Relaxed surfaces of Hf4ZrN5 (I4/m)

Miller indices refer to the conventional cell with roughly a = 7.2 Å, c = 4.6 Å. A slab's termination, or an adsorbate's site, needn't be the most stable one. Unless it was free, the lattice is the bulk crystal's, which may come from another functional.

A (001) slab with F added as an adsorbate (FHf16N20Zr4), relaxed in r2SCAN with the first 20 atoms held:
41
Lattice="7.1798 0 0 0 7.1798 0 0 0 21.7993" pbc="T T F"
N 0 0 6.176
N 2.865 1.4 6.226
N 5.78 2.865 6.226
N 1.4 4.314 6.226
N 4.314 5.78 6.226
Zr 3.59 3.59 6.32
Hf 5.029 0.718 6.361
Hf 0.718 2.151 6.361
Hf 6.462 5.029 6.361
Hf 2.151 6.462 6.361
N 3.59 3.59 8.438
N 4.977 0.719 8.459
N 0.719 2.203 8.459
N 6.461 4.977 8.459
N 2.203 6.461 8.459
Zr 0 0 8.57
Hf 2.852 1.449 8.565
Hf 5.731 2.852 8.565
Hf 1.449 4.328 8.565
Hf 4.328 5.731 8.565
Hf 5.052 0.758 10.724
Hf 0.71 2.151 10.73
Zr 3.611 3.585 10.716
Hf 6.437 5.008 10.733
Hf 2.143 6.444 10.734
N 2.867 1.397 10.844
N 1.396 4.302 10.841
N 4.322 5.799 10.84
N 5.789 2.867 10.876
N 7.173 7.172 10.861
Hf 2.867 1.428 12.928
Hf 1.441 4.316 12.926
Hf 4.304 5.744 12.925
N 4.993 0.717 13.021
N 0.744 2.19 13.027
N 6.45 4.998 13.031
Zr 0.014 7.173 12.964
N 3.58 3.585 13.077
N 2.194 6.454 13.086
Hf 5.746 2.869 13.216
F 5.79 2.821 15.158

A (001) slab with F added as an adsorbate (FHf16N20Zr4), relaxed in r2SCAN with the first 20 atoms held:
41
Lattice="7.1798 0 0 0 7.1798 0 0 0 21.7993" pbc="T T F"
N 0 0 6.176
N 2.865 1.4 6.226
N 5.78 2.865 6.226
N 1.4 4.314 6.226
N 4.314 5.78 6.226
Zr 3.59 3.59 6.32
Hf 5.029 0.718 6.361
Hf 0.718 2.151 6.361
Hf 6.462 5.029 6.361
Hf 2.151 6.462 6.361
N 3.59 3.59 8.438
N 4.977 0.719 8.459
N 0.719 2.203 8.459
N 6.461 4.977 8.459
N 2.203 6.461 8.459
Zr 0 0 8.57
Hf 2.852 1.449 8.565
Hf 5.731 2.852 8.565
Hf 1.449 4.328 8.565
Hf 4.328 5.731 8.565
Hf 5.06 0.724 10.72
Hf 0.724 2.12 10.72
Zr 3.59 3.59 10.735
Hf 6.456 5.059 10.72
Hf 2.121 6.456 10.72
N 2.873 1.382 10.845
N 5.798 2.873 10.845
N 1.382 4.306 10.845
N 4.307 5.797 10.845
N 0 0 10.918
Hf 2.877 1.447 12.928
Hf 5.733 2.877 12.928
Hf 1.446 4.304 12.928
Hf 4.303 5.733 12.928
N 4.989 0.72 13.023
N 0.72 2.192 13.022
N 6.46 4.989 13.023
N 2.192 6.46 13.023
Zr 0 0 13.246
N 3.589 3.59 13.151
F 0.001 0.001 15.204

A (310) slab with F added as an adsorbate (FHf32N40Zr8), relaxed in r2SCAN with the first 40 atoms held:
81
Lattice="9.0657 0 0 2.2664 11.3523 0 0 0 21.9009" pbc="T T F"
N 0 0.002 6.211
N 4.533 0.002 6.211
N 2.267 2.238 6.284
N 6.8 2.238 6.284
N 4.533 4.54 6.258
N 9.066 4.54 6.258
N 2.267 6.856 6.264
N 6.8 6.856 6.264
N 4.533 9.085 6.296
N 9.066 9.085 6.296
Hf 2.267 0.01 6.414
Hf 6.8 0.01 6.414
Hf 4.533 2.263 6.412
Hf 9.066 2.263 6.412
Zr 2.267 4.55 6.401
Zr 6.799 4.55 6.401
Hf 4.533 6.804 6.377
Hf 9.066 6.804 6.377
Hf 2.267 9.093 6.423
Hf 6.799 9.093 6.423
N 4.533 6.838 8.437
N 9.066 6.838 8.437
N 4.533 2.34 8.512
N 9.066 2.34 8.512
N 2.266 9.043 8.506
N 6.799 9.043 8.506
N 4.533 11.335 8.499
N 9.066 11.335 8.499
Zr 4.533 0.012 8.605
Zr 9.066 0.012 8.605
Hf 2.266 2.251 8.627
Hf 6.799 2.251 8.627
N 2.266 4.504 8.554
N 6.799 4.504 8.554
Hf 4.533 4.572 8.598
Hf 9.066 4.572 8.598
Hf 2.266 6.788 8.626
Hf 6.799 6.788 8.626
Hf 4.533 9.083 8.647
Hf 9.066 9.083 8.647
Hf 2.267 9.091 10.749
Hf 2.295 0.021 10.776
Hf 6.771 0.019 10.776
Hf 4.532 2.208 10.792
Hf 9.065 2.237 10.793
Hf 2.269 4.565 10.769
Hf 6.796 4.564 10.765
Zr 4.536 6.796 10.788
Zr 9.063 6.794 10.793
Hf 6.801 9.125 10.759
N 2.27 2.304 10.851
N 6.796 2.303 10.852
N 4.533 4.455 10.887
N 9.065 4.466 10.878
N 2.267 6.839 10.888
N 6.799 6.85 10.893
N 4.535 9.119 10.892
N 9.064 9.117 10.892
N 2.266 11.331 10.957
N 6.799 11.338 10.99
Hf 9.066 0.007 13.012
Zr 2.258 2.271 12.992
Zr 6.809 2.27 12.992
Hf 4.533 4.557 12.973
Hf 9.066 4.554 12.975
Hf 2.265 6.803 12.974
Hf 6.8 6.804 12.975
Hf 4.53 9.069 12.968
Hf 9.068 9.069 12.969
N 4.533 2.284 13.093
N 9.066 2.269 13.149
N 2.269 4.577 13.118
N 6.797 4.574 13.114
N 2.267 9.084 13.11
N 6.8 9.068 13.075
N 4.522 11.314 13.091
N 9.076 11.312 13.09
N 4.534 6.815 13.186
N 9.065 6.813 13.19
Hf 4.532 0.004 13.286
F 6.799 11.351 15.237

A (310) slab with F added as an adsorbate (FHf32N40Zr8), relaxed in r2SCAN with the first 40 atoms held:
81
Lattice="9.0657 0 0 2.2664 11.3523 0 0 0 21.9009" pbc="T T F"
N 0 0.002 6.211
N 4.533 0.002 6.211
N 2.267 2.238 6.284
N 6.8 2.238 6.284
N 4.533 4.54 6.258
N 9.066 4.54 6.258
N 2.267 6.856 6.264
N 6.8 6.856 6.264
N 4.533 9.085 6.296
N 9.066 9.085 6.296
Hf 2.267 0.01 6.414
Hf 6.8 0.01 6.414
Hf 4.533 2.263 6.412
Hf 9.066 2.263 6.412
Zr 2.267 4.55 6.401
Zr 6.799 4.55 6.401
Hf 4.533 6.804 6.377
Hf 9.066 6.804 6.377
Hf 2.267 9.093 6.423
Hf 6.799 9.093 6.423
N 4.533 6.838 8.437
N 9.066 6.838 8.437
N 4.533 2.34 8.512
N 9.066 2.34 8.512
N 2.266 9.043 8.506
N 6.799 9.043 8.506
N 4.533 11.335 8.499
N 9.066 11.335 8.499
Zr 4.533 0.012 8.605
Zr 9.066 0.012 8.605
Hf 2.266 2.251 8.627
Hf 6.799 2.251 8.627
N 2.266 4.504 8.554
N 6.799 4.504 8.554
Hf 4.533 4.572 8.598
Hf 9.066 4.572 8.598
Hf 2.266 6.788 8.626
Hf 6.799 6.788 8.626
Hf 4.533 9.083 8.647
Hf 9.066 9.083 8.647
Hf 2.266 0.042 10.76
Hf 6.799 0.032 10.775
Hf 4.515 2.243 10.781
Hf 9.082 2.244 10.781
Hf 2.266 4.533 10.76
Hf 6.8 4.554 10.765
Zr 4.53 6.804 10.799
Zr 9.068 6.802 10.798
Hf 2.269 9.077 10.752
Hf 6.798 9.076 10.753
N 2.266 2.294 10.923
N 6.799 2.306 10.859
N 4.528 4.472 10.892
N 9.072 4.471 10.891
N 2.265 6.811 10.893
N 6.8 6.824 10.886
N 4.533 9.138 10.887
N 9.065 9.128 10.88
N 2.272 11.333 10.959
N 6.793 11.333 10.956
Hf 4.541 0 13.014
Hf 9.058 0 13.015
Zr 6.8 2.265 12.989
Hf 4.542 4.559 12.981
Hf 9.06 4.558 12.981
Hf 2.266 6.809 12.977
Hf 6.799 6.806 12.977
Hf 4.532 9.058 12.962
Hf 9.065 9.065 12.964
N 4.53 2.268 13.087
N 9.067 2.269 13.087
N 2.267 4.578 13.074
N 6.8 4.572 13.122
N 2.269 9.084 13.11
N 6.797 9.081 13.113
N 4.533 11.315 13.089
N 9.066 11.309 13.139
N 4.532 6.808 13.198
N 9.068 6.809 13.196
Zr 2.266 2.274 13.286
F 2.267 2.288 15.256
